Relaxed structures: P-3m1 SrMg2Bi2(0001) on Fd-3m Ge(111)

3 cells of SrMg2Bi2(0001) on 4 of Ge(111), with [01-10] along [10-1]; the film is strained by −3.7% and −3.7% in the plane and +2.5% along its normal. The learned potential PET-MAD placed the film on the substrate, for up to three pairs of terminations. DFT then relaxed up to 6 Å on each side of the interface, with the rest of the substrate held and the rest of the film rigid, and the same atoms of each slab alone.

The interface (18 Bi, 56 Ge, 4 H, 18 Mg and 9 Sr atoms), relaxed in r2SCAN+rVV10:
105
Lattice="8.0016 0 0 -4.0008 6.9296 0 0 0 60.48" pbc="T T F"
H 2.011 1.156 6.823
H 6.012 1.156 6.823
H 0.01 4.621 6.823
H 4.011 4.621 6.823
Ge 2.009 1.157 8.365
Ge 6.01 1.157 8.365
Ge 0.009 4.622 8.365
Ge 4.01 4.622 8.365
Ge 0.008 2.312 9.144
Ge 4.009 2.312 9.144
Ge -1.992 5.776 9.144
Ge 2.008 5.776 9.144
Ge 0.007 2.311 11.589
Ge 4.008 2.311 11.589
Ge -1.993 5.775 11.589
Ge 2.008 5.775 11.589
Ge 0.007 0.001 12.411
Ge 4.008 0.001 12.411
Ge -1.993 3.465 12.411
Ge 2.007 3.465 12.411
Ge 0 0 14.86
Ge 4.001 0 14.86
Ge -2 3.465 14.86
Ge 2 3.465 14.86
Ge 2 1.155 15.677
Ge 6.001 1.155 15.677
Ge 0 4.62 15.677
Ge 4.001 4.62 15.677
Ge 2 1.155 18.127
Ge 6.001 1.155 18.127
Ge 0 4.62 18.127
Ge 4.001 4.62 18.127
Ge 0 2.31 18.944
Ge 4.001 2.31 18.944
Ge -2 5.775 18.944
Ge 2 5.775 18.944
Ge 0 2.31 21.394
Ge 4.001 2.31 21.394
Ge -2 5.775 21.394
Ge 2 5.775 21.394
Ge 0 0 22.21
Ge 4.001 0 22.21
Ge -2 3.465 22.21
Ge 2 3.465 22.21
Ge 4.013 0.008 24.67
Ge 1.994 3.447 24.673
Ge 5.985 3.48 24.67
Ge 3.995 6.926 24.683
Ge 2.001 1.139 25.497
Ge 6 1.178 25.489
Ge -0.012 4.628 25.454
Ge 3.973 4.62 25.507
Ge 0.022 4.605 27.914
Ge 1.973 1.119 27.973
Ge 6.054 1.131 27.957
Ge 3.976 4.64 27.988
Ge 0.004 2.331 28.805
Ge 4.009 2.289 28.76
Ge -1.976 5.742 28.766
Ge 1.968 5.769 28.823
Mg 1.085 2.364 31.247
Mg -2.539 4.788 31.235
Mg 1.408 6.712 31.257
Bi 3.984 2.312 31.595
Bi -3.999 6.925 32.343
Bi -0.03 4.628 32.486
Sr 2.664 0.063 34.283
Sr 6.61 2.287 34.281
Sr 2.689 4.594 34.282
Bi 5.321 0.005 36.353
Bi 1.32 2.315 36.353
Bi 5.321 4.625 36.353
Mg 7.988 0.005 37.38
Mg 3.987 2.315 37.38
Mg -0.014 4.625 37.38
Mg 5.319 0.003 39.328
Mg 1.318 2.313 39.328
Mg 5.319 4.622 39.328
Bi 7.987 0.004 40.354
Bi 3.987 2.314 40.354
Bi -0.014 4.624 40.354
Sr 2.653 0.004 42.423
Sr 6.654 2.314 42.423
Sr 2.653 4.624 42.423
Bi 5.321 0.005 44.492
Bi 1.32 2.315 44.492
Bi 5.321 4.625 44.492
Mg 7.988 0.005 45.52
Mg 3.987 2.315 45.52
Mg -0.014 4.625 45.52
Mg 5.319 0.003 47.468
Mg 1.318 2.313 47.468
Mg 5.319 4.622 47.468
Bi 7.987 0.004 48.494
Bi 3.987 2.314 48.494
Bi -0.014 4.624 48.494
Sr 2.656 0.006 50.578
Sr 6.656 2.316 50.578
Sr 2.655 4.625 50.578
Bi 5.318 0.005 52.752
Bi 1.317 2.315 52.752
Bi 5.318 4.625 52.752
Mg 7.983 0.007 53.478
Mg 3.982 2.317 53.478
Mg -0.019 4.627 53.478

The strained slab of P-3m1 SrMg2Bi2(0001) alone (18 Bi, 18 Mg and 9 Sr atoms), relaxed in r2SCAN+rVV10:
45
Lattice="8.0016 0 0 -4.0008 6.9296 0 0 0 35.84" pbc="T T F"
Mg 1.322 2.302 6.863
Mg 5.322 4.611 6.861
Mg 1.323 6.921 6.862
Bi 3.99 2.301 7.592
Bi -0.011 4.609 7.591
Bi 3.992 6.92 7.596
Sr 6.66 2.301 9.77
Sr 2.658 4.61 9.769
Sr -1.341 6.92 9.772
Bi 1.324 2.305 11.853
Bi 5.325 4.615 11.853
Bi 1.324 6.925 11.853
Mg 3.991 2.305 12.88
Mg -0.01 4.615 12.88
Mg 3.991 6.925 12.88
Mg 1.322 2.302 14.828
Mg 5.323 4.612 14.828
Mg 1.322 6.922 14.828
Bi 3.99 2.304 15.855
Bi -0.011 4.614 15.855
Bi 3.99 6.923 15.855
Sr 6.658 2.304 17.924
Sr 2.657 4.614 17.924
Sr -1.344 6.924 17.924
Bi 1.324 2.305 19.993
Bi 5.325 4.615 19.993
Bi 1.324 6.925 19.993
Mg 3.991 2.305 21.02
Mg -0.01 4.615 21.02
Mg 3.991 6.925 21.02
Mg 1.322 2.302 22.968
Mg 5.323 4.612 22.968
Mg 1.322 6.922 22.968
Bi 3.99 2.304 23.994
Bi -0.011 4.614 23.994
Bi 3.99 6.923 23.994
Sr 6.66 2.305 26.078
Sr 2.659 4.615 26.078
Sr -1.342 6.925 26.078
Bi 1.321 2.305 28.252
Bi 5.322 4.615 28.252
Bi 1.321 6.925 28.252
Mg 3.986 2.307 28.979
Mg -0.015 4.617 28.979
Mg 3.986 6.926 28.979
